Relaxed structures from a DFT study of SiH2 adsorbed on Si(100)-(2×1), with one OH and one H on each dimer, and every OH on the same side of the row

They can include metastable forms and reference structures, such as a clean host or a free molecule. Learned potentials proposed many of the starting structures, and made any amorphous part.

A slab (H26O4Si57), relaxed in r2SCAN+rVV10 with the first 32 atoms held:
87
Lattice="10.8715 0 0 0 10.8715 0 0 0 28" pbc="T T F"
H 0.806 0.806 5.006
H 6.239 0.804 5
H 1.912 1.912 5.006
H 7.35 1.914 5
H 3.524 3.524 5.006
H 8.957 3.522 5
H 4.63 4.63 5.006
H 10.068 4.632 5
H 0.804 6.239 5
H 6.242 6.242 5.006
H 7.348 7.348 5.006
H 1.914 7.35 5
H 3.522 8.957 5
H 8.959 8.959 5.006
H 4.632 10.068 5
H 10.066 10.066 5.006
Si 0 0 5.928
Si 5.436 0 5.928
Si 2.718 2.718 5.928
Si 8.154 2.718 5.928
Si 0 5.436 5.928
Si 5.436 5.436 5.928
Si 2.718 8.154 5.928
Si 8.154 8.154 5.928
Si 4.077 1.359 7.287
Si 9.513 1.359 7.287
Si 1.359 4.077 7.287
Si 6.795 4.077 7.287
Si 4.077 6.795 7.287
Si 9.513 6.795 7.287
Si 1.359 9.513 7.287
Si 6.795 9.513 7.287
Si 8.133 0.024 8.646
Si 5.468 2.698 8.641
Si 10.847 2.74 8.642
Si 8.164 5.414 8.646
Si 2.696 5.462 8.643
Si 0.023 8.142 8.644
Si 5.413 8.174 8.647
Si 2.74 10.839 8.641
Si 1.349 1.342 9.91
Si 4.094 4.089 9.912
Si 6.782 6.79 9.936
Si 9.514 9.521 9.93
Si 6.8 1.362 10.083
Si 9.502 4.073 10.074
Si 1.365 6.809 10.076
Si 4.075 9.505 10.086
Si 2.761 2.676 11.182
Si 8.171 8.134 11.233
Si 10.864 0.011 11.269
Si 5.421 5.441 11.281
Si 10.861 5.449 11.444
Si 8.156 2.718 11.495
Si 2.721 8.15 11.502
Si 5.447 10.861 11.469
Si 1.459 4 12.59
Si 4.021 1.417 12.717
Si 6.728 4.149 12.744
Si 9.453 6.859 12.736
Si 6.878 9.425 12.695
Si 1.28 9.58 12.739
Si 9.556 1.283 12.783
Si 4.13 6.727 12.803
Si 0.56 2.233 13.83
Si 2.228 0.499 13.937
Si 4.937 3.206 13.942
Si 3.176 4.863 13.923
Si 7.657 5.941 13.954
Si 5.955 7.672 13.972
Si 10.365 8.656 13.958
Si 8.619 10.337 13.99
H 5.274 2.836 15.35
H 8.035 5.568 15.35
H 10.748 8.267 15.348
H 2.572 0.19 15.356
O 0.28 2.922 15.407
O 2.428 5.022 15.424
O 5.522 8.143 15.501
O 8.034 10.653 15.494
H 0.897 3.644 15.648
H 6.083 8.821 15.898
H 8.656 0.377 16.001
H 2.928 5.428 16.139
Si 10.311 1.903 16.755
H 0.705 1.632 17.53
H 9.844 3.112 17.524

A slab (H26O4Si57), relaxed in r2SCAN+rVV10 with the first 32 atoms held:
87
Lattice="10.8715 0 0 0 10.8715 0 0 0 28" pbc="T T F"
H 0.806 0.806 5.006
H 6.239 0.804 5
H 1.912 1.912 5.006
H 7.35 1.914 5
H 3.524 3.524 5.006
H 8.957 3.522 5
H 4.63 4.63 5.006
H 10.068 4.632 5
H 0.804 6.239 5
H 6.242 6.242 5.006
H 7.348 7.348 5.006
H 1.914 7.35 5
H 3.522 8.957 5
H 8.959 8.959 5.006
H 4.632 10.068 5
H 10.066 10.066 5.006
Si 0 0 5.928
Si 5.436 0 5.928
Si 2.718 2.718 5.928
Si 8.154 2.718 5.928
Si 0 5.436 5.928
Si 5.436 5.436 5.928
Si 2.718 8.154 5.928
Si 8.154 8.154 5.928
Si 4.077 1.359 7.287
Si 9.513 1.359 7.287
Si 1.359 4.077 7.287
Si 6.795 4.077 7.287
Si 4.077 6.795 7.287
Si 9.513 6.795 7.287
Si 1.359 9.513 7.287
Si 6.795 9.513 7.287
Si 8.132 0.026 8.643
Si 5.458 2.706 8.644
Si 10.849 2.738 8.647
Si 8.175 5.403 8.641
Si 2.697 5.459 8.645
Si 0.032 8.134 8.641
Si 5.412 8.176 8.642
Si 2.728 10.85 8.646
Si 1.345 1.354 9.936
Si 4.078 4.085 9.93
Si 6.785 6.777 9.91
Si 9.53 9.525 9.912
Si 6.801 1.373 10.076
Si 9.51 4.069 10.086
Si 1.364 6.798 10.083
Si 4.066 9.509 10.074
Si 2.736 2.698 11.233
Si 8.197 8.112 11.182
Si 10.856 0.005 11.281
Si 5.428 5.447 11.269
Si 5.425 0.013 11.443
Si 8.157 2.715 11.503
Si 0.011 5.425 11.469
Si 2.721 8.153 11.494
Si 6.894 9.435 12.589
Si 4.017 1.423 12.737
Si 1.443 3.99 12.694
Si 6.716 4.144 12.74
Si 9.457 6.853 12.717
Si 1.292 9.585 12.744
Si 9.565 1.291 12.803
Si 4.12 6.718 12.783
Si 5.996 7.67 13.83
Si 7.664 5.935 13.937
Si 10.372 8.642 13.942
Si 8.611 10.298 13.923
Si 2.221 0.506 13.954
Si 0.519 2.236 13.972
Si 4.929 3.22 13.958
Si 3.183 4.901 13.989
H 5.312 2.831 15.348
H 10.709 8.271 15.35
H 2.599 0.132 15.35
H 8.009 5.626 15.355
O 5.715 8.361 15.406
O 7.862 10.454 15.424
O 0.087 2.709 15.501
O 2.598 5.219 15.493
H 6.332 9.082 15.647
H 0.648 3.388 15.897
H 3.219 5.815 16
H 8.361 10.86 16.14
Si 4.872 7.342 16.754
H 6.137 7.071 17.53
H 4.405 8.551 17.524

A slab (H26O4Si57), relaxed in r2SCAN+rVV10 with the first 32 atoms held:
87
Lattice="10.8715 0 0 0 10.8715 0 0 0 28" pbc="T T F"
H 0.806 0.806 5.006
H 6.239 0.804 5
H 1.912 1.912 5.006
H 7.35 1.914 5
H 3.524 3.524 5.006
H 8.957 3.522 5
H 4.63 4.63 5.006
H 10.068 4.632 5
H 0.804 6.239 5
H 6.242 6.242 5.006
H 7.348 7.348 5.006
H 1.914 7.35 5
H 3.522 8.957 5
H 8.959 8.959 5.006
H 4.632 10.068 5
H 10.066 10.066 5.006
Si 0 0 5.928
Si 5.436 0 5.928
Si 2.718 2.718 5.928
Si 8.154 2.718 5.928
Si 0 5.436 5.928
Si 5.436 5.436 5.928
Si 2.718 8.154 5.928
Si 8.154 8.154 5.928
Si 4.077 1.359 7.287
Si 9.513 1.359 7.287
Si 1.359 4.077 7.287
Si 6.795 4.077 7.287
Si 4.077 6.795 7.287
Si 9.513 6.795 7.287
Si 1.359 9.513 7.287
Si 6.795 9.513 7.287
Si 8.13 0.025 8.642
Si 5.456 2.697 8.643
Si 10.849 2.741 8.644
Si 8.175 5.415 8.644
Si 2.695 5.459 8.644
Si 0.021 8.132 8.642
Si 5.414 8.176 8.644
Si 2.74 10.851 8.644
Si 1.358 1.359 9.923
Si 4.074 4.076 9.923
Si 6.793 6.793 9.925
Si 9.511 9.515 9.917
Si 6.795 1.363 10.079
Si 9.513 4.078 10.081
Si 1.357 6.794 10.079
Si 4.078 9.513 10.079
Si 2.724 2.709 11.245
Si 5.445 5.421 11.244
Si 8.163 8.149 11.237
Si 0.01 10.858 11.239
Si 5.441 0 11.475
Si 8.159 2.715 11.48
Si 0.004 5.432 11.48
Si 2.721 8.149 11.474
Si 9.585 1.275 12.717
Si 4.015 1.424 12.729
Si 1.427 3.996 12.73
Si 6.732 4.139 12.738
Si 4.143 6.711 12.717
Si 9.448 6.866 12.723
Si 6.868 9.437 12.719
Si 1.297 9.574 12.728
Si 2.223 0.497 13.938
Si 0.497 2.196 13.946
Si 4.935 3.217 13.947
Si 7.654 5.944 13.94
Si 5.93 7.641 13.929
Si 10.374 8.654 13.941
Si 8.652 10.359 13.948
Si 3.214 4.923 13.951
H 2.585 0.131 15.341
H 5.293 2.843 15.349
H 10.741 8.285 15.343
O 10.833 2.552 15.482
O 2.689 5.312 15.482
O 5.416 8.006 15.472
O 8.125 10.747 15.479
H 8.68 0.488 15.972
H 0.478 3.198 15.975
H 3.24 5.931 15.972
H 5.971 8.616 15.968
Si 8.155 5.6 16.197
H 9.432 4.866 16.388
H 7.064 4.848 16.872
H 8.281 6.928 16.856

A slab (H26O4Si57), relaxed in r2SCAN+rVV10 with the first 32 atoms held:
87
Lattice="10.8715 0 0 0 10.8715 0 0 0 28" pbc="T T F"
H 0.806 0.806 5.006
H 6.239 0.804 5
H 1.912 1.912 5.006
H 7.35 1.914 5
H 3.524 3.524 5.006
H 8.957 3.522 5
H 4.63 4.63 5.006
H 10.068 4.632 5
H 0.804 6.239 5
H 6.242 6.242 5.006
H 7.348 7.348 5.006
H 1.914 7.35 5
H 3.522 8.957 5
H 8.959 8.959 5.006
H 4.632 10.068 5
H 10.066 10.066 5.006
Si 0 0 5.928
Si 5.436 0 5.928
Si 2.718 2.718 5.928
Si 8.154 2.718 5.928
Si 0 5.436 5.928
Si 5.436 5.436 5.928
Si 2.718 8.154 5.928
Si 8.154 8.154 5.928
Si 4.077 1.359 7.287
Si 9.513 1.359 7.287
Si 1.359 4.077 7.287
Si 6.795 4.077 7.287
Si 4.077 6.795 7.287
Si 9.513 6.795 7.287
Si 1.359 9.513 7.287
Si 6.795 9.513 7.287
Si 8.132 0.02 8.647
Si 5.459 2.689 8.64
Si 10.852 2.742 8.644
Si 8.185 5.416 8.64
Si 2.694 5.46 8.645
Si 0.013 8.135 8.648
Si 5.41 8.178 8.643
Si 2.737 10.855 8.642
Si 1.357 1.36 9.928
Si 4.071 4.064 9.912
Si 6.808 6.804 9.91
Si 9.504 9.511 9.939
Si 6.792 1.354 10.081
Si 9.53 4.09 10.081
Si 1.351 6.796 10.08
Si 4.066 9.513 10.075
Si 5.471 5.407 11.197
Si 0.013 10.858 11.249
Si 2.713 2.721 11.253
Si 8.146 8.149 11.269
Si 8.176 2.715 11.453
Si 0.01 5.447 11.503
Si 2.698 8.162 11.474
Si 5.425 10.86 11.477
Si 4.171 6.717 12.637
Si 9.592 1.295 12.704
Si 3.991 1.407 12.724
Si 6.76 4.138 12.7
Si 1.423 4.007 12.769
Si 9.446 6.874 12.757
Si 6.834 9.44 12.757
Si 1.28 9.579 12.766
Si 3.341 4.878 13.816
Si 5 3.166 13.911
Si 7.655 5.927 13.943
Si 5.91 7.6 13.933
Si 8.62 10.411 13.94
Si 2.202 0.507 13.974
Si 0.48 2.215 13.985
Si 10.32 8.7 13.962
H 1.378 6.926 14.391
H 5.331 2.857 15.334
H 7.988 5.549 15.35
H 2.598 0.135 15.365
H 10.594 8.388 15.398
O 10.858 2.654 15.499
O 2.951 5.378 15.458
Si 1.122 5.942 15.524
O 5.245 7.828 15.454
O 8.118 10.847 15.466
H 0.118 3.614 15.675
H 3.552 6.07 15.785
H 8.674 0.615 15.923
H 5.753 8.348 16.084
H 1.4 6.895 16.665

A slab (H26O4Si57), relaxed in r2SCAN+rVV10 with the first 32 atoms held:
87
Lattice="10.8715 0 0 0 10.8715 0 0 0 28" pbc="T T F"
H 0.806 0.806 5.006
H 6.239 0.804 5
H 1.912 1.912 5.006
H 7.35 1.914 5
H 3.524 3.524 5.006
H 8.957 3.522 5
H 4.63 4.63 5.006
H 10.068 4.632 5
H 0.804 6.239 5
H 6.242 6.242 5.006
H 7.348 7.348 5.006
H 1.914 7.35 5
H 3.522 8.957 5
H 8.959 8.959 5.006
H 4.632 10.068 5
H 10.066 10.066 5.006
Si 0 0 5.928
Si 5.436 0 5.928
Si 2.718 2.718 5.928
Si 8.154 2.718 5.928
Si 0 5.436 5.928
Si 5.436 5.436 5.928
Si 2.718 8.154 5.928
Si 8.154 8.154 5.928
Si 4.077 1.359 7.287
Si 9.513 1.359 7.287
Si 1.359 4.077 7.287
Si 6.795 4.077 7.287
Si 4.077 6.795 7.287
Si 9.513 6.795 7.287
Si 1.359 9.513 7.287
Si 6.795 9.513 7.287
Si 8.13 0.025 8.645
Si 5.454 2.7 8.643
Si 10.849 2.74 8.646
Si 8.181 5.411 8.64
Si 2.694 5.46 8.646
Si 0.022 8.132 8.642
Si 5.413 8.178 8.644
Si 2.739 10.849 8.643
Si 1.355 1.353 9.923
Si 4.072 4.078 9.927
Si 6.801 6.794 9.911
Si 9.515 9.515 9.919
Si 6.792 1.367 10.078
Si 9.514 4.078 10.085
Si 1.357 6.797 10.083
Si 4.073 9.513 10.082
Si 2.715 2.707 11.242
Si 5.451 5.433 11.231
Si 8.168 8.141 11.23
Si 0.009 10.857 11.248
Si 5.43 0.01 11.472
Si 8.152 2.72 11.482
Si 0.004 5.436 11.486
Si 2.716 8.153 11.484
Si 9.58 1.28 12.719
Si 3.999 1.429 12.735
Si 1.434 4 12.727
Si 6.724 4.154 12.733
Si 4.151 6.709 12.706
Si 9.446 6.867 12.736
Si 6.868 9.443 12.69
Si 1.292 9.576 12.748
Si 4.928 3.225 13.947
Si 7.646 5.951 13.946
Si 5.932 7.664 13.915
Si 8.639 10.36 13.939
Si 2.209 0.506 13.956
Si 0.484 2.214 13.951
Si 3.224 4.93 13.956
Si 10.365 8.659 13.955
H 5.306 2.85 15.342
H 2.582 0.143 15.357
H 8.003 5.593 15.353
O 5.407 8.126 15.445
H 10.711 8.294 15.361
O 10.796 2.585 15.477
O 8.067 10.728 15.46
H 0.37 3.294 15.949
H 3.63 7.822 15.891
H 5.961 8.77 15.901
H 8.612 0.449 15.988
Si 2.62 5.829 16.049
O 2.733 7.465 16.017
H 1.191 5.514 16.336
H 3.443 5.218 17.131
